Relaxed structures from a DFT study of the etch step (*Ge)2(*SiH)GeF + HF(g) → (*Ge)2GeF2 + *SiH2 (HF breaking the Ge-Si dimer bond) on Si0.5Ge0.5(100)-(2×1), with one H on each dimer atom

They can include metastable forms and reference structures, such as a clean host or a free molecule. Learned potentials proposed many of the starting structures, and made any amorphous part.

A slab (F2Ge28H24Si28), relaxed in r2SCAN+rVV10 with the first 32 atoms held:
82
Lattice="11.0667 0 0 0 11.0667 0 0 0 25" pbc="T T F"
H 3.598 0.842 6.015
H 9.121 0.841 6.005
H 4.704 1.916 6.021
H 10.257 1.954 6.036
H 0.807 3.582 6.037
H 6.372 3.599 6.016
H 1.93 4.685 6.029
H 7.483 4.721 6.046
H 9.133 6.326 6.044
H 3.584 6.371 6
H 4.724 7.489 6.036
H 10.237 7.505 6.044
H 0.831 9.102 6.049
H 6.342 9.119 6.042
H 1.928 10.234 6.016
H 7.467 10.225 6.018
Ge 2.767 0 6.959
Ge 8.3 0 6.959
Si 0 2.767 6.959
Ge 5.533 2.767 6.959
Ge 2.767 5.533 6.959
Si 8.3 5.533 6.959
Si 0 8.3 6.959
Si 5.533 8.3 6.959
Si 1.383 1.383 8.343
Ge 6.917 1.383 8.343
Si 4.15 4.15 8.343
Ge 9.683 4.15 8.343
Si 1.383 6.917 8.343
Si 6.917 6.917 8.343
Ge 4.15 9.683 8.343
Ge 9.683 9.683 8.343
Si 2.727 2.806 9.673
Si 0.048 5.512 9.702
Ge 5.534 5.534 9.724
Ge 2.754 8.279 9.742
Si 8.258 8.3 9.686
Si 5.551 11.046 9.713
Ge 11.064 0.047 9.76
Ge 8.332 2.742 9.788
Ge 4.12 1.381 10.984
Ge 9.664 6.9 10.987
Si 1.367 4.127 11.128
Si 6.938 4.166 11.066
Si 1.394 9.703 11.054
Si 9.714 1.4 11.23
Ge 4.164 6.921 11.225
Ge 6.905 9.662 11.165
Ge 5.534 2.777 12.367
Si 8.277 5.552 12.37
Ge 11.051 8.327 12.36
Si 2.767 11.057 12.356
Si 0.043 2.762 12.576
Ge 2.719 5.495 12.607
Si 5.539 8.311 12.646
Ge 8.349 11.042 12.628
Si 1.457 1.284 13.823
Si 4.072 9.773 13.839
Ge 6.81 1.388 13.924
Ge 4.209 4.078 13.938
Ge 9.667 4.256 13.853
Si 6.993 6.855 13.862
Ge 1.277 6.984 13.919
Si 9.779 9.597 13.918
Ge 7.732 3.345 15.039
Si 4.971 0.452 15.124
Ge 3.249 2.184 15.148
Si 6.02 5.109 15.11
Ge 2.257 8.87 15.12
Si 0.505 10.59 15.072
Si 10.534 6.063 15.164
Ge 8.803 7.785 15.154
H 5.336 0.04 16.509
H 5.702 5.451 16.523
H 10.934 5.655 16.536
H 0.164 11.003 16.464
H 2.823 2.532 16.581
H 8.379 8.179 16.571
H 2.659 8.527 16.562
F 8.189 3 16.755
H 8.346 4.453 17.438
F 8.379 5.39 17.555

A slab (F2Ge28H24Si28), relaxed in r2SCAN+rVV10 with the first 32 atoms held:
82
Lattice="11.0667 0 0 0 11.0667 0 0 0 25" pbc="T T F"
H 3.598 0.842 6.015
H 9.121 0.841 6.005
H 4.704 1.916 6.021
H 10.257 1.954 6.036
H 0.807 3.582 6.037
H 6.372 3.599 6.016
H 1.93 4.685 6.029
H 7.483 4.721 6.046
H 9.133 6.326 6.044
H 3.584 6.371 6
H 4.724 7.489 6.036
H 10.237 7.505 6.044
H 0.831 9.102 6.049
H 6.342 9.119 6.042
H 1.928 10.234 6.016
H 7.467 10.225 6.018
Ge 2.767 0 6.959
Ge 8.3 0 6.959
Si 0 2.767 6.959
Ge 5.533 2.767 6.959
Ge 2.767 5.533 6.959
Si 8.3 5.533 6.959
Si 0 8.3 6.959
Si 5.533 8.3 6.959
Si 1.383 1.383 8.343
Ge 6.917 1.383 8.343
Si 4.15 4.15 8.343
Ge 9.683 4.15 8.343
Si 1.383 6.917 8.343
Si 6.917 6.917 8.343
Ge 4.15 9.683 8.343
Ge 9.683 9.683 8.343
Si 2.729 2.805 9.675
Si 0.05 5.512 9.702
Ge 5.533 5.533 9.722
Ge 2.754 8.278 9.741
Si 8.258 8.303 9.687
Si 5.55 11.049 9.716
Ge 11.063 0.046 9.759
Ge 8.331 2.741 9.786
Ge 4.124 1.387 10.993
Ge 9.665 6.9 10.985
Si 1.371 4.127 11.131
Si 6.935 4.164 11.062
Si 1.394 9.701 11.052
Si 9.711 1.398 11.229
Ge 4.162 6.919 11.222
Ge 6.905 9.666 11.166
Ge 5.545 2.778 12.381
Si 8.277 5.547 12.358
Ge 11.051 8.325 12.36
Si 2.766 11.055 12.353
Si 0.038 2.766 12.57
Ge 2.725 5.493 12.616
Si 5.536 8.309 12.637
Ge 8.341 11.053 12.636
Si 1.441 1.277 13.814
Ge 9.65 4.244 13.842
Si 6.984 6.843 13.843
Si 4.074 9.771 13.833
Ge 1.28 6.986 13.926
Si 9.779 9.603 13.913
Ge 6.826 1.411 13.952
Ge 4.226 4.087 13.955
Si 4.983 0.441 15.118
Ge 3.252 2.166 15.112
Ge 7.763 3.346 15.115
Si 6.045 5.111 15.136
Si 10.522 6.054 15.139
Ge 8.794 7.782 15.124
Ge 2.261 8.874 15.121
Si 0.503 10.587 15.077
H 5.31 0.025 16.51
H 5.728 5.534 16.527
H 10.867 5.652 16.532
H 0.163 11.005 16.467
H 2.821 2.501 16.565
H 8.369 8.155 16.55
H 2.664 8.533 16.565
F 8.312 2.978 16.741
H 4.49 2.76 17.475
F 5.411 2.876 17.479

A slab (F2Ge28H24Si28), relaxed in r2SCAN+rVV10 with the first 32 atoms held:
82
Lattice="11.0667 0 0 0 11.0667 0 0 0 25" pbc="T T F"
H 3.598 0.842 6.015
H 9.121 0.841 6.005
H 4.704 1.916 6.021
H 10.257 1.954 6.036
H 0.807 3.582 6.037
H 6.372 3.599 6.016
H 1.93 4.685 6.029
H 7.483 4.721 6.046
H 9.133 6.326 6.044
H 3.584 6.371 6
H 4.724 7.489 6.036
H 10.237 7.505 6.044
H 0.831 9.102 6.049
H 6.342 9.119 6.042
H 1.928 10.234 6.016
H 7.467 10.225 6.018
Ge 2.767 0 6.959
Ge 8.3 0 6.959
Si 0 2.767 6.959
Ge 5.533 2.767 6.959
Ge 2.767 5.533 6.959
Si 8.3 5.533 6.959
Si 0 8.3 6.959
Si 5.533 8.3 6.959
Si 1.383 1.383 8.343
Ge 6.917 1.383 8.343
Si 4.15 4.15 8.343
Ge 9.683 4.15 8.343
Si 1.383 6.917 8.343
Si 6.917 6.917 8.343
Ge 4.15 9.683 8.343
Ge 9.683 9.683 8.343
Si 2.726 2.806 9.674
Si 0.048 5.512 9.704
Ge 5.534 5.534 9.722
Ge 2.755 8.278 9.741
Si 8.259 8.299 9.688
Si 5.55 11.046 9.714
Ge 11.064 0.048 9.759
Ge 8.332 2.743 9.786
Ge 4.119 1.383 10.984
Ge 9.661 6.896 10.993
Si 1.367 4.127 11.132
Si 6.935 4.164 11.063
Si 1.397 9.704 11.052
Si 9.715 1.403 11.229
Ge 4.163 6.92 11.222
Ge 6.906 9.661 11.165
Ge 5.535 2.777 12.364
Si 8.276 5.539 12.375
Ge 11.055 8.326 12.356
Si 2.768 11.058 12.355
Si 0.041 2.765 12.581
Ge 2.726 5.492 12.609
Si 5.536 8.309 12.644
Ge 8.339 11.057 12.624
Si 1.462 1.289 13.823
Si 4.077 9.778 13.839
Ge 6.819 1.414 13.926
Ge 4.22 4.079 13.941
Ge 9.653 4.24 13.868
Si 6.977 6.838 13.859
Ge 1.288 6.99 13.919
Si 9.791 9.623 13.9
Si 4.985 0.456 15.116
Ge 3.257 2.183 15.147
Ge 7.75 3.332 15.117
Si 6.027 5.095 15.137
Si 10.54 6.057 15.143
Ge 8.815 7.789 15.091
Ge 2.263 8.876 15.122
Si 0.513 10.597 15.076
H 5.344 0.039 16.502
H 5.656 5.482 16.525
H 10.893 5.684 16.54
H 8.399 8.188 16.532
H 0.161 11.005 16.466
H 2.828 2.529 16.58
H 2.662 8.53 16.564
F 8.206 2.85 16.741
H 8.26 6.607 17.508
F 8.186 5.685 17.587
